Relaxed structures from a DFT study of these cases:
- the reaction O-H* + MoO2Cl2 → O-MoO2Cl* + HCl on amorphous WO3 with 4.1 OH per nm² (a model of tungsten's native oxide)
- the reaction MoO2Cl2 → MoO2Cl* + Cl* on amorphous WO3 with 4.1 OH per nm² (a model of tungsten's native oxide)
- the reaction O-H* + MoO2Cl2 → O-MoOCl2(OH)* on amorphous WO3 with 4.1 OH per nm² (a model of tungsten's native oxide)
- MoO2Cl2 adsorbed on amorphous WO3 with 4.1 OH per nm² (a model of tungsten's native oxide)

They can include metastable forms and reference structures, such as a clean host or a free molecule. Learned potentials proposed many of the starting structures, and made any amorphous part.

A slab (Cl2H6MoO77W24), relaxed in r2SCAN+rVV10 with the first 41 atoms held:
110
Lattice="13 0 0 -6.5 11.2583 0 0 0 30" pbc="T T F"
O 9.265 6.312 6
O 4.03 7.802 6.834
O 5.082 1.396 6.901
O 6.802 7.093 6.996
W 8.525 6.497 7.505
O 9.619 2.319 7.848
W 5.19 7.299 7.954
O -4.59 11.031 8.09
O 8.461 4.839 8.161
O -3.351 7.589 8.39
W 5.209 1.922 8.495
O -0.436 8.037 8.542
O 4.078 3.421 8.591
O 6.772 2.964 8.651
O 0 2.267 8.779
O 4.562 5.848 8.786
O 1.914 5.646 9.039
W 8.707 3.062 9.056
O 5.324 8.605 9.173
O 6.236 0.538 9.312
O -2.498 9.728 9.434
O 3.776 1.086 9.534
O 7.17 6.813 9.628
W -1.751 8.041 9.59
W 3.144 4.679 9.686
W -3.952 10.958 9.659
O -5.116 9.355 10.006
O -2.032 6.262 10.066
O 8.383 1.628 10.191
O 9.856 3.882 10.182
O 2.038 3.284 10.321
W 0.402 2.379 10.408
O 1.269 0.734 10.642
W 6.707 8.163 10.662
O -0.513 4.042 10.75
W 7.045 0.512 11.014
O 11.819 1.503 11.228
O 2.555 7.682 11.188
O 1.342 10.29 11.179
O 3.686 5.254 11.292
O -0.996 8.367 11.286
O 5.691 9.837 11.315
W -1.928 4.935 11.448
O 5.276 7.3 11.646
O 5.365 0.186 11.733
O -3.509 10.401 11.785
O 9.234 5.734 12.011
O 7.757 7.885 12.19
W 5.137 11.236 12.231
W 3.576 7.04 12.371
O 7.239 1.662 12.505
O -1.012 6.111 12.451
O 3.239 1.695 12.627
O 3.486 10.963 12.722
O 10.63 3.731 12.76
W 3.886 0.156 12.941
O 0.639 2.832 12.852
W -0.721 8.158 13.185
W 8.738 6.79 13.352
O 0.992 8.678 13.368
O 2.372 6.002 13.471
O -2.723 7.675 13.465
O 3.572 8.446 13.579
O -1.397 9.696 13.637
O 6.143 11.193 13.679
O 7.238 5.896 14.048
O 4.654 5.849 14.11
O 5.307 0.938 14.219
W 6.804 1.909 14.327
O 8.633 2.858 14.316
O 7.935 0.005 14.434
O 6.092 3.497 14.367
W 0.72 3.258 14.534
W 2.4 9.775 14.458
O -3.722 10.919 14.534
O 10.964 1.757 14.638
O 9.653 5.418 14.603
O 2.603 3.512 14.707
W 10.156 3.688 14.686
O -0.905 4.078 14.772
O 8.155 8.258 14.809
O -0.573 7.209 14.864
W 3.09 5.312 15.113
H -1.39 6.769 15.153
O 3.978 10.462 15.343
O 0.443 1.78 15.486
W 6.093 5.488 15.485
H 0.482 5.782 15.482
O 1.115 5.036 15.568
W -4.662 9.817 15.615
W 11.767 0.502 15.656
O 1.811 9.017 15.875
O 6.732 10.495 16.145
O 7.105 1.83 16.216
O 4.451 4.683 16.197
O 2.879 6.76 16.198
O 6.094 6.977 16.292
H 2.257 7.526 16.282
O 10.145 3.484 16.527
O 7.195 4.532 16.62
H 7.339 1.012 16.671
H 7.297 3.556 16.663
Cl -0.969 10.447 16.828
O -3.71 9.534 17.024
H 10.543 2.783 17.078
O 11.346 1.074 17.212
Cl -2.809 6.755 17.269
Mo -1.69 8.621 18.009
O -0.203 7.91 18.329
O -2.27 9.089 19.505

A slab (Cl2H6MoO77W24), relaxed in r2SCAN+rVV10 with the first 41 atoms held:
110
Lattice="13 0 0 -6.5 11.2583 0 0 0 30" pbc="T T F"
O 9.265 6.312 6
O 4.03 7.802 6.834
O 5.082 1.396 6.901
O 6.802 7.093 6.996
W 8.525 6.497 7.505
O 9.619 2.319 7.848
W 5.19 7.299 7.954
O -4.59 11.031 8.09
O 8.461 4.839 8.161
O -3.351 7.589 8.39
W 5.209 1.922 8.495
O -0.436 8.037 8.542
O 4.078 3.421 8.591
O 6.772 2.964 8.651
O 0 2.267 8.779
O 4.562 5.848 8.786
O 1.914 5.646 9.039
W 8.707 3.062 9.056
O 5.324 8.605 9.173
O 6.236 0.538 9.312
O -2.498 9.728 9.434
O 3.776 1.086 9.534
O 7.17 6.813 9.628
W -1.751 8.041 9.59
W 3.144 4.679 9.686
W -3.952 10.958 9.659
O -5.116 9.355 10.006
O -2.032 6.262 10.066
O 8.383 1.628 10.191
O 9.856 3.882 10.182
O 2.038 3.284 10.321
W 0.402 2.379 10.408
O 1.269 0.734 10.642
W 6.707 8.163 10.662
O -0.513 4.042 10.75
W 7.045 0.512 11.014
O 11.819 1.503 11.228
O 2.555 7.682 11.188
O 1.342 10.29 11.179
O 3.686 5.254 11.292
O -0.996 8.367 11.286
O 5.688 9.832 11.315
W -1.93 4.934 11.45
O 5.277 7.295 11.642
O 5.363 0.198 11.729
O -3.508 10.407 11.777
O 9.236 5.736 12.028
O 7.749 7.892 12.203
W 5.127 11.234 12.225
O -1.008 6.11 12.441
W 3.578 7.04 12.369
O 7.248 1.642 12.521
O 3.248 1.698 12.637
O 3.477 10.961 12.722
O 0.643 2.828 12.847
O 10.624 3.74 12.772
W 3.89 0.153 12.938
W -0.717 8.156 13.179
W 8.739 6.801 13.362
O -2.719 7.684 13.446
O 0.997 8.673 13.377
O 2.376 5.997 13.464
O 3.575 8.443 13.581
O -1.391 9.698 13.609
O 6.131 11.208 13.671
O 4.657 5.838 14.102
O 7.251 5.878 14.052
O 5.31 0.916 14.243
W 6.804 1.893 14.343
O 8.626 2.887 14.335
O 6.086 3.48 14.351
O 1.437 11.253 14.45
W 0.723 3.252 14.529
W 2.402 9.769 14.465
O -3.736 10.899 14.51
O 9.683 5.453 14.647
O 10.947 1.764 14.656
O 2.602 3.497 14.716
W 10.154 3.707 14.702
O -0.904 4.07 14.772
O -0.576 7.167 14.835
O 8.19 8.221 14.86
W 3.094 5.304 15.104
H -1.398 6.708 15.068
O 3.979 10.458 15.341
H 0.486 5.795 15.408
O 0.438 1.775 15.484
O 1.111 5.044 15.535
W 6.096 5.467 15.478
W -4.657 9.816 15.62
W 11.763 0.504 15.656
O 1.824 8.998 15.885
O 6.722 10.48 16.118
O 7.108 1.84 16.223
O 4.449 4.664 16.188
O 2.889 6.744 16.201
H 2.303 7.551 16.225
O 6.093 6.953 16.29
O -1.091 9.811 16.339
O 10.16 3.497 16.545
O 7.182 4.505 16.619
H 7.268 3.523 16.652
H 7.239 1.084 16.818
O -3.715 9.623 17.048
H 10.532 2.764 17.074
O 11.352 1.064 17.219
Cl 3.726 1.199 17.387
Mo -1.511 10.595 17.758
O 6.437 0.064 18.238
Cl -1.925 9.171 19.459

A slab (Cl2H6MoO77W24), relaxed in r2SCAN+rVV10 with the first 41 atoms held:
110
Lattice="13 0 0 -6.5 11.2583 0 0 0 30" pbc="T T F"
O 9.265 6.312 6
O 4.03 7.802 6.834
O 5.082 1.396 6.901
O 6.802 7.093 6.996
W 8.525 6.497 7.505
O 9.619 2.319 7.848
W 5.19 7.299 7.954
O -4.59 11.031 8.09
O 8.461 4.839 8.161
O -3.351 7.589 8.39
W 5.209 1.922 8.495
O -0.436 8.037 8.542
O 4.078 3.421 8.591
O 6.772 2.964 8.651
O 0 2.267 8.779
O 4.562 5.848 8.786
O 1.914 5.646 9.039
W 8.707 3.062 9.056
O 5.324 8.605 9.173
O 6.236 0.538 9.312
O -2.498 9.728 9.434
O 3.776 1.086 9.534
O 7.17 6.813 9.628
W -1.751 8.041 9.59
W 3.144 4.679 9.686
W -3.952 10.958 9.659
O -5.116 9.355 10.006
O -2.032 6.262 10.066
O 8.383 1.628 10.191
O 9.856 3.882 10.182
O 2.038 3.284 10.321
W 0.402 2.379 10.408
O 1.269 0.734 10.642
W 6.707 8.163 10.662
O -0.513 4.042 10.75
W 7.045 0.512 11.014
O 11.819 1.503 11.228
O 2.555 7.682 11.188
O 1.342 10.29 11.179
O 3.686 5.254 11.292
O -0.996 8.367 11.286
O 5.696 9.832 11.321
W -1.933 4.929 11.451
O 5.279 7.296 11.646
O 5.365 0.176 11.731
O -3.507 10.388 11.766
O 9.232 5.743 12.032
O 7.762 7.886 12.186
W 5.137 11.235 12.23
O -1.026 6.114 12.449
W 3.577 7.041 12.37
O 7.23 1.657 12.503
O 3.234 1.673 12.636
O 3.487 10.963 12.716
O 10.607 3.742 12.775
W 3.893 0.133 12.925
O 0.639 2.834 12.85
W -0.715 8.149 13.185
W 8.729 6.802 13.36
O 0.994 8.65 13.355
O 2.376 5.995 13.462
O -2.739 7.688 13.518
O 3.572 8.444 13.578
O -1.38 9.691 13.652
O 6.128 11.208 13.687
O 4.654 5.856 14.122
O 7.25 5.905 14.08
O 5.299 0.927 14.242
W 6.783 1.916 14.334
O 6.068 3.506 14.316
O 8.611 2.873 14.362
O 1.429 11.24 14.397
W 0.717 3.254 14.533
W 2.404 9.774 14.467
O -3.726 10.839 14.476
O 10.935 1.757 14.682
O 2.596 3.504 14.717
W 10.144 3.702 14.717
O 9.661 5.44 14.652
O -0.917 4.062 14.771
O -0.553 7.174 14.846
O 8.06 8.353 14.763
W 3.082 5.311 15.11
H -1.387 6.792 15.156
H 0.472 5.8 15.407
O 3.974 10.453 15.352
O 0.426 1.774 15.48
O 1.099 5.048 15.532
W 6.084 5.465 15.496
W 11.767 0.499 15.665
W -4.624 9.829 15.66
O 1.783 9.008 15.871
O 6.75 10.465 16.148
O 7.077 1.797 16.206
O 4.434 4.671 16.2
O 2.866 6.756 16.197
H 2.262 7.546 16.237
O 6.104 6.939 16.33
O 10.159 3.505 16.558
O 7.157 4.469 16.62
H 6.737 1.04 16.734
H 7.221 3.485 16.656
O -3.586 9.184 16.961
H 10.512 2.773 17.098
O 11.371 1.046 17.234
Cl 2.847 0.662 17.291
O -0.739 11.07 17.446
Cl -1.19 8.085 18.033
Mo -2.082 10.198 18.016
O -2.236 10.515 19.649

A slab (Cl2H6MoO77W24), relaxed in r2SCAN+rVV10 with the first 41 atoms held:
110
Lattice="13 0 0 -6.5 11.2583 0 0 0 30" pbc="T T F"
O 9.265 6.312 6
O 4.03 7.802 6.834
O 5.082 1.396 6.901
O 6.802 7.093 6.996
W 8.525 6.497 7.505
O 9.619 2.319 7.848
W 5.19 7.299 7.954
O -4.59 11.031 8.09
O 8.461 4.839 8.161
O -3.351 7.589 8.39
W 5.209 1.922 8.495
O -0.436 8.037 8.542
O 4.078 3.421 8.591
O 6.772 2.964 8.651
O 0 2.267 8.779
O 4.562 5.848 8.786
O 1.914 5.646 9.039
W 8.707 3.062 9.056
O 5.324 8.605 9.173
O 6.236 0.538 9.312
O -2.498 9.728 9.434
O 3.776 1.086 9.534
O 7.17 6.813 9.628
W -1.751 8.041 9.59
W 3.144 4.679 9.686
W -3.952 10.958 9.659
O -5.116 9.355 10.006
O -2.032 6.262 10.066
O 8.383 1.628 10.191
O 9.856 3.882 10.182
O 2.038 3.284 10.321
W 0.402 2.379 10.408
O 1.269 0.734 10.642
W 6.707 8.163 10.662
O -0.513 4.042 10.75
W 7.045 0.512 11.014
O 11.819 1.503 11.228
O 2.555 7.682 11.188
O 1.342 10.29 11.179
O 3.686 5.254 11.292
O -0.996 8.367 11.286
O 5.68 9.833 11.301
W -1.928 4.944 11.439
O 5.268 7.307 11.643
O 5.393 0.157 11.757
O -3.488 10.377 11.774
O 9.239 5.715 12.03
O 7.745 7.874 12.201
W 5.123 11.235 12.214
O -1.003 6.106 12.431
W 3.57 7.048 12.383
O 7.267 1.675 12.516
O 3.26 1.675 12.564
O 3.464 10.992 12.709
O 0.587 2.677 12.785
O 10.635 3.721 12.762
W 3.881 0.142 12.939
W -0.704 8.187 13.18
O -2.708 7.702 13.347
O 1.018 8.803 13.306
W 8.764 6.81 13.359
O 2.313 6.083 13.507
O 3.589 8.478 13.567
O -1.385 9.695 13.725
O 6.12 11.189 13.662
O 4.623 5.855 14.09
O 7.275 5.882 14.081
O 5.3 0.951 14.219
W 6.802 1.9 14.325
O 6.113 3.499 14.348
O 2.587 3.577 14.318
O 8.681 2.893 14.429
W 2.375 9.801 14.405
O 7.947 0.062 14.454
W 0.748 3.169 14.454
O -3.737 10.95 14.5
O 9.737 5.447 14.607
O 11.05 1.836 14.672
W 10.223 3.714 14.662
O -0.749 4.196 14.665
O -0.507 7.184 14.748
H -0.737 6.239 14.787
O 8.257 8.21 14.854
W 3.021 5.275 15.09
O 3.967 10.519 15.321
O 0.524 1.712 15.45
W 6.052 5.495 15.438
W -4.646 9.825 15.605
W 11.793 0.487 15.658
O 1.81 9.043 15.835
O 1.345 4.557 15.971
O 4.386 4.648 16.136
O 6.706 10.454 16.116
O 7.053 1.82 16.232
O 2.711 6.719 16.157
H 2.147 7.536 16.159
O 6.043 6.973 16.27
H 0.706 5.09 16.492
O 10.375 3.646 16.56
O 7.059 4.505 16.639
H 7.478 1.066 16.653
H 7.127 3.525 16.669
H 10.666 2.829 17.015
O -3.722 9.66 17.016
O 11.389 1.069 17.217
O -0.616 5.651 17.394
Cl 9.23 6.476 17.684
Mo -1.89 5.605 18.515
Cl -2.039 3.625 19.585
O -1.441 6.664 19.724

A slab (Cl2H6MoO77W24), relaxed in r2SCAN+rVV10 with the first 41 atoms held:
110
Lattice="13 0 0 -6.5 11.2583 0 0 0 30" pbc="T T F"
O 9.265 6.312 6
O 4.03 7.802 6.834
O 5.082 1.396 6.901
O 6.802 7.093 6.996
W 8.525 6.497 7.505
O 9.619 2.319 7.848
W 5.19 7.299 7.954
O -4.59 11.031 8.09
O 8.461 4.839 8.161
O -3.351 7.589 8.39
W 5.209 1.922 8.495
O -0.436 8.037 8.542
O 4.078 3.421 8.591
O 6.772 2.964 8.651
O 0 2.267 8.779
O 4.562 5.848 8.786
O 1.914 5.646 9.039
W 8.707 3.062 9.056
O 5.324 8.605 9.173
O 6.236 0.538 9.312
O -2.498 9.728 9.434
O 3.776 1.086 9.534
O 7.17 6.813 9.628
W -1.751 8.041 9.59
W 3.144 4.679 9.686
W -3.952 10.958 9.659
O -5.116 9.355 10.006
O -2.032 6.262 10.066
O 8.383 1.628 10.191
O 9.856 3.882 10.182
O 2.038 3.284 10.321
W 0.402 2.379 10.408
O 1.269 0.734 10.642
W 6.707 8.163 10.662
O -0.513 4.042 10.75
W 7.045 0.512 11.014
O 11.819 1.503 11.228
O 2.555 7.682 11.188
O 1.342 10.29 11.179
O 3.686 5.254 11.292
O -0.996 8.367 11.286
O 5.695 9.827 11.341
W -1.928 4.938 11.448
O 5.264 7.295 11.638
O 5.362 0.195 11.728
O -3.51 10.398 11.781
O 9.222 5.722 11.974
O 7.734 7.866 12.19
W 5.126 11.24 12.232
O -1.012 6.111 12.449
W 3.575 7.04 12.371
O 7.25 1.643 12.523
O 3.229 1.693 12.627
O 3.473 10.986 12.73
O 10.625 3.747 12.773
W 3.884 0.155 12.933
O 0.626 2.83 12.884
W -0.726 8.168 13.182
W 8.755 6.764 13.336
O -2.74 7.707 13.384
O 0.985 8.674 13.39
O 2.373 5.998 13.479
O 3.569 8.45 13.578
O -1.392 9.709 13.639
O 12.604 0.002 13.691
O 7.244 5.881 14.046
O 4.655 5.848 14.109
O 5.292 0.933 14.225
W 6.794 1.889 14.341
O 8.632 2.855 14.353
O 6.096 3.482 14.374
O 7.937 0.001 14.467
O 9.691 5.447 14.544
W 2.417 9.777 14.477
O -3.722 10.908 14.526
W 0.716 3.252 14.565
O 2.596 3.505 14.725
W 10.157 3.675 14.703
O 10.91 1.801 14.828
O -0.909 4.077 14.803
O 8.184 8.237 14.81
O -0.656 7.194 14.852
H -1.436 6.632 14.997
W 3.092 5.31 15.117
O 3.988 10.457 15.347
O 0.425 1.779 15.528
W 6.098 5.491 15.478
H 0.481 5.776 15.528
O 1.116 5.033 15.589
W -4.628 9.791 15.613
W 11.783 0.487 15.733
O 1.828 8.998 15.885
O 6.766 10.457 16.124
O 7.083 1.825 16.232
O 4.455 4.677 16.192
O 2.888 6.752 16.208
O 6.098 6.981 16.283
H 2.275 7.53 16.281
O 10.053 3.712 16.558
O 7.186 4.533 16.627
H 7.442 1.05 16.678
H 7.281 3.555 16.663
Cl -0.91 10.362 16.824
O -3.65 9.514 17.02
H 10.229 4.465 17.144
O 11.426 0.877 17.338
Cl -3.1 6.725 17.365
Mo -1.73 8.528 17.925
O -0.304 7.647 18.058
O -2.101 8.988 19.488

A slab (H6O75W24), relaxed in r2SCAN+rVV10 with the first 41 atoms held:
105
Lattice="13 0 0 -6.5 11.2583 0 0 0 30" pbc="T T F"
O 9.265 6.312 6
O 4.03 7.802 6.834
O 5.082 1.396 6.901
O 6.802 7.093 6.996
W 8.525 6.497 7.505
O 9.619 2.319 7.848
W 5.19 7.299 7.954
O -4.59 11.031 8.09
O 8.461 4.839 8.161
O -3.351 7.589 8.39
W 5.209 1.922 8.495
O -0.436 8.037 8.542
O 4.078 3.421 8.591
O 6.772 2.964 8.651
O 0 2.267 8.779
O 4.562 5.848 8.786
O 1.914 5.646 9.039
W 8.707 3.062 9.056
O 5.324 8.605 9.173
O 6.236 0.538 9.312
O -2.498 9.728 9.434
O 3.776 1.086 9.534
O 7.17 6.813 9.628
W -1.751 8.041 9.59
W 3.144 4.679 9.686
W -3.952 10.958 9.659
O -5.116 9.355 10.006
O -2.032 6.262 10.066
O 8.383 1.628 10.191
O 9.856 3.882 10.182
O 2.038 3.284 10.321
W 0.402 2.379 10.408
O 1.269 0.734 10.642
W 6.707 8.163 10.662
O -0.513 4.042 10.75
W 7.045 0.512 11.014
O 11.819 1.503 11.228
O 2.555 7.682 11.188
O 1.342 10.29 11.179
O 3.686 5.254 11.292
O -0.996 8.367 11.286
O 5.691 9.834 11.315
W -1.931 4.935 11.451
O 5.275 7.297 11.643
O 5.377 0.18 11.74
O -3.501 10.405 11.774
O 9.242 5.732 12.031
O 7.751 7.879 12.194
W 5.132 11.236 12.226
O -1.004 6.108 12.441
W 3.578 7.037 12.367
O 7.246 1.665 12.514
O 3.257 1.702 12.62
O 3.481 10.957 12.721
O 0.649 2.827 12.847
O 10.63 3.734 12.772
W 3.882 0.155 12.944
W -0.717 8.161 13.179
W 8.742 6.802 13.367
O -2.71 7.679 13.431
O 0.999 8.68 13.368
O 2.38 5.998 13.467
O 3.577 8.442 13.582
O -1.388 9.695 13.651
O 6.137 11.207 13.671
O 4.665 5.835 14.106
O 7.256 5.862 14.052
O 5.31 0.918 14.231
W 6.804 1.889 14.331
O 8.628 2.889 14.336
O 7.949 0.008 14.434
O 6.081 3.471 14.394
W 0.728 3.255 14.529
W 2.41 9.773 14.451
O -3.726 10.929 14.508
O 9.691 5.45 14.645
O 10.959 1.764 14.652
O 2.61 3.503 14.711
W 10.16 3.703 14.696
O -0.895 4.076 14.768
O -0.571 7.169 14.834
O 8.192 8.212 14.826
W 3.101 5.305 15.108
H -1.384 6.688 15.052
O 3.978 10.462 15.34
H 0.495 5.793 15.422
O 0.442 1.781 15.486
O 1.121 5.043 15.546
W 6.104 5.47 15.482
W -4.66 9.813 15.601
W 11.772 0.501 15.66
O 1.814 9.015 15.872
O 6.717 10.489 16.125
O 7.119 1.792 16.225
O 4.452 4.679 16.202
O 2.89 6.757 16.193
H 2.291 7.55 16.221
O 6.106 6.959 16.287
O 10.171 3.493 16.542
H 7.572 1.04 16.62
O 7.195 4.512 16.628
H 7.301 3.536 16.655
O -3.733 9.595 17.002
H 10.566 2.768 17.064
O 11.345 1.069 17.218

A slab (ClH5MoO77W24), relaxed in r2SCAN+rVV10 with the first 41 atoms held:
108
Lattice="13 0 0 -6.5 11.2583 0 0 0 30" pbc="T T F"
O 9.265 6.312 6
O 4.03 7.802 6.834
O 5.082 1.396 6.901
O 6.802 7.093 6.996
W 8.525 6.497 7.505
O 9.619 2.319 7.848
W 5.19 7.299 7.954
O -4.59 11.031 8.09
O 8.461 4.839 8.161
O -3.351 7.589 8.39
W 5.209 1.922 8.495
O -0.436 8.037 8.542
O 4.078 3.421 8.591
O 6.772 2.964 8.651
O 0 2.267 8.779
O 4.562 5.848 8.786
O 1.914 5.646 9.039
W 8.707 3.062 9.056
O 5.324 8.605 9.173
O 6.236 0.538 9.312
O -2.498 9.728 9.434
O 3.776 1.086 9.534
O 7.17 6.813 9.628
W -1.751 8.041 9.59
W 3.144 4.679 9.686
W -3.952 10.958 9.659
O -5.116 9.355 10.006
O -2.032 6.262 10.066
O 8.383 1.628 10.191
O 9.856 3.882 10.182
O 2.038 3.284 10.321
W 0.402 2.379 10.408
O 1.269 0.734 10.642
W 6.707 8.163 10.662
O -0.513 4.042 10.75
W 7.045 0.512 11.014
O 11.819 1.503 11.228
O 2.555 7.682 11.188
O 1.342 10.29 11.179
O 3.686 5.254 11.292
O -0.996 8.367 11.286
O 5.701 9.825 11.336
W -1.93 4.95 11.437
O 5.279 7.292 11.64
O 5.359 0.177 11.721
O -3.509 10.395 11.765
O 9.259 5.735 12.013
O 7.771 7.888 12.183
W 5.13 11.236 12.228
O -1 6.1 12.445
W 3.581 7.03 12.363
O 7.22 1.64 12.527
O 3.221 1.695 12.608
O 3.481 10.963 12.724
O 10.629 3.715 12.758
W 3.875 0.16 12.927
O 0.624 2.853 12.899
W -0.717 8.155 13.191
W 8.739 6.795 13.359
O 1.006 8.645 13.361
O 2.365 5.994 13.464
O -2.706 7.662 13.454
O 3.592 8.431 13.58
O -1.379 9.695 13.642
O 6.11 11.254 13.685
O 7.197 5.893 13.969
O 4.642 5.808 14.053
O 5.274 0.928 14.213
O 8.625 2.803 14.314
W 6.795 1.861 14.373
O 1.424 11.21 14.396
O 6.12 3.468 14.467
W 2.415 9.747 14.452
O -3.736 10.898 14.49
W 0.706 3.259 14.582
W 10.143 3.653 14.629
O 9.618 5.384 14.58
O 10.926 1.78 14.761
O 2.6 3.49 14.773
O -0.933 4.054 14.834
O 8.205 8.173 14.847
O -0.563 7.199 14.868
W 3.106 5.298 15.087
H -1.396 6.876 15.243
O 3.97 10.458 15.346
W 6.113 5.482 15.448
H 0.477 5.824 15.373
O 0.417 1.78 15.536
O 1.106 5.075 15.51
W -4.653 9.79 15.599
W 11.77 0.48 15.719
O 1.817 8.985 15.871
O 6.717 10.466 16.118
O 7.096 1.613 16.215
O 4.505 4.688 16.179
O 2.918 6.736 16.19
O 6.017 7.003 16.188
H 2.317 7.529 16.227
O 7.445 4.726 16.514
H 7.426 0.781 16.57
O 10.006 3.613 16.561
O -3.721 9.601 16.999
H 10.399 2.902 17.095
O 11.345 0.994 17.287
O -3.133 6.314 17.294
Mo 8.716 5.231 17.877
O 7.713 6.174 18.834
Cl 9.549 3.813 19.463

A slab (ClH5MoO77W24), relaxed in r2SCAN+rVV10 with the first 41 atoms held:
108
Lattice="13 0 0 -6.5 11.2583 0 0 0 30" pbc="T T F"
O 9.265 6.312 6
O 4.03 7.802 6.834
O 5.082 1.396 6.901
O 6.802 7.093 6.996
W 8.525 6.497 7.505
O 9.619 2.319 7.848
W 5.19 7.299 7.954
O -4.59 11.031 8.09
O 8.461 4.839 8.161
O -3.351 7.589 8.39
W 5.209 1.922 8.495
O -0.436 8.037 8.542
O 4.078 3.421 8.591
O 6.772 2.964 8.651
O 0 2.267 8.779
O 4.562 5.848 8.786
O 1.914 5.646 9.039
W 8.707 3.062 9.056
O 5.324 8.605 9.173
O 6.236 0.538 9.312
O -2.498 9.728 9.434
O 3.776 1.086 9.534
O 7.17 6.813 9.628
W -1.751 8.041 9.59
W 3.144 4.679 9.686
W -3.952 10.958 9.659
O -5.116 9.355 10.006
O -2.032 6.262 10.066
O 8.383 1.628 10.191
O 9.856 3.882 10.182
O 2.038 3.284 10.321
W 0.402 2.379 10.408
O 1.269 0.734 10.642
W 6.707 8.163 10.662
O -0.513 4.042 10.75
W 7.045 0.512 11.014
O 11.819 1.503 11.228
O 2.555 7.682 11.188
O 1.342 10.29 11.179
O 3.686 5.254 11.292
O -0.996 8.367 11.286
O 5.692 9.831 11.325
W -1.926 4.944 11.455
O 5.28 7.3 11.647
O 5.372 0.187 11.743
O -3.502 10.406 11.774
O 9.26 5.721 12.032
O 7.775 7.884 12.181
W 5.128 11.237 12.228
O -0.987 6.109 12.437
W 3.577 7.043 12.373
O 7.237 1.667 12.508
O 3.238 1.694 12.65
O 3.478 10.972 12.73
O 10.666 3.747 12.806
W 3.879 0.148 12.95
O 0.594 2.909 12.911
W -0.71 8.163 13.18
W 8.744 6.8 13.362
O -2.697 7.661 13.44
O 0.999 8.682 13.37
O 2.367 6.005 13.464
O 3.573 8.452 13.582
O -1.389 9.694 13.648
O 6.132 11.233 13.671
O 7.225 5.875 13.98
O 4.644 5.848 14.073
O 5.313 0.912 14.243
W 6.794 1.902 14.318
O 8.614 2.876 14.286
O 6.058 3.471 14.34
O 7.941 0.006 14.446
W 2.417 9.781 14.476
O -3.715 10.9 14.514
W 0.706 3.28 14.597
O 9.653 5.422 14.647
O 10.939 1.766 14.706
W 10.136 3.679 14.695
O 2.59 3.511 14.768
O -0.56 7.174 14.842
O 8.212 8.177 14.833
O -0.949 4.045 14.941
W 3.106 5.319 15.101
H -1.386 6.734 15.092
W 6.118 5.478 15.445
H 0.487 5.856 15.379
O 3.974 10.463 15.366
O 0.455 1.769 15.502
O 1.107 5.099 15.521
W -4.645 9.783 15.608
W 11.792 0.492 15.68
O 1.806 9.002 15.876
O 6.726 10.455 16.105
O 7.148 1.809 16.231
O 4.488 4.686 16.172
O 2.921 6.761 16.199
O 6.091 6.974 16.241
H 2.309 7.541 16.25
O 7.29 4.525 16.47
H 7.45 0.962 16.591
O 9.916 3.422 16.587
O -3.726 9.571 17.013
H 10.49 2.816 17.095
O 11.441 1.052 17.249
Mo 7.73 3.373 17.997
Cl 8.697 1.369 18.662
O 6.211 3.258 18.692
O 8.565 4.449 18.975
